Relaxed crystal structures

NaAgZr2F11 (P-1), relaxed in PBE:
{"group": "P-1", "cell": {"a": 5.803, "b": 5.969, "c": 7.94, "alpha": 111.69, "beta": 95.93, "gamma": 105.74}, "sites": [["Na", "1a", 0, 0, 0], ["Ag", "1g", 0, 0.5, 0.5], ["Zr", "2i", 0.4933, 0.263, 0.7695], ["F", "1f", 0.5, 0, 0.5], ["F", "2i", 0.2063, 0.9523, 0.7221], ["F", "2i", 0.2222, 0.521, 0.3134], ["F", "2i", 0.266, 0.8435, 0.114], ["F", "2i", 0.2668, 0.3985, 0.6516], ["F", "2i", 0.3392, 0.3479, 0.0147]]}

In2ZrF6 (C2/c), relaxed in PBE:
{"group": "C2/c", "cell": {"a": 11.642, "b": 8.583, "c": 9.412, "beta": 114.75}, "sites": [["Zr", "4e", 0, 0.2229, 0.25], ["In", "8f", 0.1737, 0.7691, 0.2678], ["F", "8f", 0.1207, 1.053, 0.2453], ["F", "8f", 0.8705, 0.3777, 0.2555], ["F", "8f", 0.9155, 0.2251, 0.0127]]}

In2ZrF6 (I41), relaxed in PBE:
{"group": "I4_1", "cell": {"a": 7.403, "c": 19.897}, "sites": [["Zr", "4a", 0, 0, 0], ["In", "8b", 0.2474, 0.3671, 0.0772], ["F", "8b", 0.207, 0.0405, 0.0645], ["F", "8b", -0.032, 0.2716, 0.0097], ["F", "8b", 0.1737, 0.0462, -0.0782]]}

In2ZrF6 (P42/m), relaxed in PBE:
{"group": "P4_2/m", "cell": {"a": 9.173, "c": 6.189}, "sites": [["Zr", "2c", 0, 0.5, 0], ["In", "4j", 0.2955, 0.5813, 0.5], ["F", "8k", 0.1109, 0.6099, 0.233], ["F", "4j", 0.8384, 0.6514, 0]]}

AgTaF6 (P42/mcm), relaxed in PBE:
{"group": "P4_2/mcm", "cell": {"a": 5.128, "c": 9.733}, "sites": [["Ag", "2b", 0, 0, 0.25], ["Ta", "2c", 0.5, 0.5, 0], ["F", "4i", 0.235, 0.235, 0], ["F", "8o", 0.3106, 0.3106, 0.6386]]}
